Relaxed surfaces of Al4O21Be15 (P31m)

Miller indices refer to the conventional cell with roughly a = 4.7 Å, c = 15.4 Å. A slab's termination, or an adsorbate's site, needn't be the most stable one. Unless it was free, the lattice is the bulk crystal's, which may come from another functional.

A (10-10) slab (12 Al, 45 Be and 63 O atoms), relaxed in r2SCAN:
120
Lattice="4.7067 0 0 0 15.4302 0 0 0 24.9164" pbc="T T F"
O 0.123 0.998 6.845
O 2.959 14.393 6.985
Al 1.584 0.045 7.056
O 1.562 3.213 7.069
O 3.116 5.368 7.119
O 1.582 7.523 7.122
O 3.082 9.665 7.101
Be 0.224 2.51 7.235
O 1.624 11.941 7.212
Be 1.743 4.711 7.275
Be 2.96 6.87 7.304
Be 1.703 9.026 7.297
Be 2.926 11.148 7.288
Al 3.94 15.409 8.178
O 2.398 1.052 8.299
Be 2.403 2.644 8.342
Al 2.339 13.165 8.336
O 0.816 14.422 8.317
O 3.968 3.138 8.354
Be 3.959 4.806 8.36
O 0.794 5.335 8.407
Be 0.762 6.979 8.382
O 3.914 7.503 8.417
Be 3.917 9.151 8.38
O 0.748 9.689 8.394
Be 0.689 11.369 8.363
O 3.816 11.876 8.411
O 3.076 14.415 9.581
O 4.706 0.969 9.672
O 1.594 3.146 9.749
O 1.597 11.891 9.708
Al 1.542 15.41 9.735
Be 0.025 2.61 9.755
Be 1.585 4.801 9.783
O 3.151 5.32 9.767
Be 3.134 6.975 9.792
O 1.566 7.508 9.772
Be 1.564 9.165 9.78
O 3.134 9.691 9.786
Be 3.148 11.359 9.845
Be 0.811 11.346 11.037
Al 3.907 15.411 11.038
O 2.35 0.963 11.075
Be 2.371 2.614 11.097
O 3.941 3.139 11.093
Be 3.933 4.794 11.107
O 0.791 5.324 11.113
Be 0.784 6.979 11.112
O 3.924 7.509 11.119
Be 3.913 9.166 11.115
O 0.776 9.691 11.099
O 3.954 11.897 11.192
O 0.733 14.391 11.158
O 4.705 1.004 12.458
Be 0.018 2.602 12.458
O 1.594 3.139 12.458
Be 1.581 4.793 12.458
O 3.145 5.321 12.458
Be 3.135 6.975 12.458
O 1.568 7.508 12.458
Be 1.553 9.163 12.458
O 3.103 9.696 12.458
Be 3.045 11.346 12.458
O 1.461 11.893 12.458
Al 4.692 13.146 12.458
O 3.222 14.398 12.458
Al 1.586 15.413 12.458
O 3.954 11.897 13.725
O 2.35 0.963 13.842
Be 2.371 2.614 13.82
O 3.941 3.139 13.823
Be 3.933 4.794 13.81
O 0.791 5.324 13.803
Be 0.784 6.979 13.804
O 3.924 7.509 13.797
Be 3.913 9.166 13.802
O 0.776 9.691 13.818
O 0.733 14.391 13.759
Be 0.811 11.346 13.879
Al 3.907 15.411 13.878
Be 1.585 4.801 15.134
O 3.151 5.32 15.15
Be 3.134 6.975 15.124
O 1.566 7.508 15.144
Be 1.564 9.165 15.137
O 3.134 9.691 15.13
Be 3.148 11.359 15.072
O 4.706 0.969 15.245
Be 0.025 2.61 15.161
O 1.594 3.146 15.167
O 1.597 11.891 15.209
Al 1.542 15.41 15.182
O 3.076 14.415 15.335
O 0.794 5.335 16.509
Be 0.762 6.979 16.534
O 3.914 7.503 16.499
Be 3.917 9.151 16.536
O 0.748 9.689 16.522
O 3.816 11.876 16.506
O 2.398 1.052 16.618
Be 2.403 2.644 16.574
O 3.968 3.138 16.562
Be 3.959 4.806 16.557
Be 0.689 11.369 16.554
Al 2.339 13.165 16.58
O 0.816 14.422 16.6
Al 3.94 15.409 16.738
Be 1.743 4.711 17.642
Be 2.96 6.87 17.612
Be 1.703 9.026 17.62
Be 2.926 11.148 17.628
Be 0.224 2.51 17.681
O 1.624 11.941 17.705
O 1.562 3.213 17.848
O 3.116 5.368 17.798
O 1.582 7.523 17.794
O 3.082 9.665 17.815
Al 1.584 0.045 17.86
O 2.959 14.393 17.931
O 0.123 0.998 18.072

A (11-21) slab (20 Al, 75 Be and 105 O atoms), relaxed in r2SCAN with the first 80 atoms held:
200
Lattice="8.1523 0 0 -4.0761 15.6086 0 0 0 26.4117" pbc="T T F"
Be 0 5.691 11.12
Be 2.717 5.691 11.118
Be 5.436 5.691 11.118
O -2.793 15.391 11.182
O 2.793 15.391 11.182
O 0 15.411 11.312
O 0 4.06 11.373
O 2.713 4.059 11.365
O 5.439 4.059 11.365
Be 0 12.371 11.613
Be -2.654 12.388 11.721
Be 2.654 12.388 11.721
Al 2.702 0.925 11.836
Al 5.451 0.925 11.836
Al 0 0.929 11.863
O -2.701 10.757 11.943
O 0 10.752 11.914
O 2.701 10.757 11.943
Be 4.076 3.648 12.224
Be 1.359 3.654 12.223
Be 6.794 3.654 12.223
Be 0 8.078 12.341
Be 2.717 8.078 12.342
Be 5.435 8.078 12.342
O 4.076 13.027 12.286
O -1.278 13.048 12.425
O 1.278 13.048 12.425
O 1.359 2.018 12.472
O 6.794 2.018 12.472
O 4.076 2.06 12.466
O 0 6.451 12.59
O 2.718 6.451 12.59
O 5.435 6.451 12.59
Be -1.354 10.349 12.791
Be 1.354 10.349 12.791
Be 4.076 10.348 12.784
O -1.356 8.722 13.038
O 1.356 8.722 13.038
O 4.076 8.721 13.034
Al 0 14.409 12.963
Be -1.359 6.046 13.445
Be 1.359 6.046 13.445
Be 4.076 6.046 13.446
O 2.793 0.137 13.509
O 5.359 0.137 13.509
O 0 0.157 13.638
O 1.363 4.414 13.692
O 4.076 4.415 13.699
O 6.789 4.414 13.692
Be 4.076 12.726 13.939
Be -1.422 12.742 14.048
Be 1.422 12.742 14.048
Al 1.375 1.28 14.163
Al 4.076 1.284 14.19
Al 6.778 1.28 14.163
O 4.076 11.107 14.241
O -1.375 11.112 14.269
O 1.375 11.112 14.269
Be 2.717 4.009 14.549
Be 5.435 4.009 14.549
Be 0 4.002 14.55
O 0 13.381 14.612
Be -1.359 8.432 14.668
Be 1.359 8.432 14.668
Be 4.076 8.432 14.668
O 0 2.415 14.792
O 2.717 2.373 14.799
O 5.435 2.373 14.799
O -2.798 13.403 14.751
O 2.798 13.403 14.751
O -1.359 6.806 14.916
O 1.359 6.806 14.916
O 4.076 6.806 14.916
Be -2.722 10.704 15.118
Be 0 10.703 15.11
Be 2.722 10.704 15.118
Al 4.076 14.764 15.29
O 0 9.076 15.361
O 2.72 9.077 15.365
O 5.432 9.077 15.365
O 0 10.064 7.39
O 2.689 10.167 7.389
O 5.463 10.167 7.389
Be 0 11.541 7.424
Be -2.721 11.692 7.411
Be 2.721 11.692 7.411
O 4.076 12.312 7.784
O -1.258 12.439 7.813
O 1.258 12.439 7.813
O 0 5.727 7.884
O 2.722 5.718 7.889
O 5.43 5.718 7.889
Be -1.372 9.607 8.049
Be 1.372 9.607 8.049
Be 4.076 9.662 8.036
Be 0 7.211 8.059
Be 2.725 7.205 8.055
Be 5.427 7.205 8.055
Be 1.358 5.061 8.346
Be 6.794 5.061 8.346
Be 4.076 5.046 8.351
O -1.366 7.984 8.406
O 1.366 7.984 8.406
O 4.076 7.999 8.384
Al 0 13.826 8.477
O -1.238 15.169 8.69
O 1.238 15.169 8.69
O 1.364 3.681 9.026
O 4.076 3.657 9.043
O 6.789 3.681 9.026
O 4.076 14.985 8.99
Al 1.382 0.44 9.432
Al 6.77 0.44 9.432
Be 4.076 11.973 9.355
Al 4.076 0.6 9.505
Be -1.43 12.047 9.47
Be 1.43 12.047 9.47
Be 0 3.285 9.705
O 4.076 10.392 9.657
O -1.37 10.45 9.666
O 1.37 10.45 9.666
Be 2.706 3.341 9.754
Be 5.446 3.341 9.754
O 0 1.629 9.982
O 0 12.733 10.012
O 2.696 1.616 10.086
O 5.456 1.616 10.086
Be -1.361 7.692 10.114
Be 1.361 7.692 10.114
Be 4.076 7.698 10.109
O -2.783 12.706 10.141
O 2.783 12.706 10.141
O -1.359 6.173 10.419
O 1.359 6.173 10.419
O 4.076 6.174 10.414
Be 0 9.998 10.432
Be 2.721 9.993 10.447
Be 5.431 9.993 10.447
Al 4.076 14.058 10.598
O 0 8.409 10.744
O 2.716 8.405 10.753
O 5.437 8.405 10.753
Be 0 6.451 15.685
Be 2.717 6.457 15.684
Be 5.435 6.457 15.684
O 1.301 0.553 15.903
O 6.851 0.553 15.903
O 4.076 0.571 16.053
O 0 4.806 16.08
O 2.713 4.806 16.063
O 5.439 4.806 16.063
Be 0 13.097 16.232
Al 2.668 1.617 16.531
Al 5.484 1.617 16.531
Be -2.672 13.236 16.468
Be 2.672 13.236 16.468
Al 0 1.608 16.601
Be 4.076 4.26 16.627
O 0 11.453 16.598
Be 1.358 4.266 16.676
Be 6.794 4.266 16.676
O -2.706 11.496 16.676
O 2.706 11.496 16.676
O 4.076 13.865 16.86
Be 0 8.862 17.031
Be 2.721 8.872 17.036
Be 5.431 8.872 17.036
O -1.239 13.789 17.037
O 1.239 13.789 17.037
O 4.076 2.836 17.149
O 1.374 2.81 17.178
O 6.779 2.81 17.178
Be -1.358 10.895 17.191
Be 1.358 10.895 17.191
Be 4.076 10.924 17.206
O 0 7.138 17.291
O 2.722 7.135 17.293
O 5.431 7.135 17.293
Al 0 14.987 17.431
O -1.356 9.437 17.626
O 1.356 9.437 17.626
O 4.076 9.452 17.624
Be -1.361 6.668 17.89
Be 1.361 6.668 17.89
Be 4.076 6.664 17.91
O 2.793 0.957 18.353
O 5.359 0.957 18.353
O 0 1.068 18.429
O -1.362 5.304 18.675
O 1.362 5.304 18.675
O 4.076 5.323 18.736
Al 1.35 2.124 18.923
Al 6.802 2.124 18.923
Al 4.076 2.178 18.869
Be 0 4.626 19.136
Be 2.714 4.616 19.136
Be 5.438 4.616 19.136
O 2.714 3.149 19.586
O 5.438 3.149 19.586
O 0 3.198 19.63
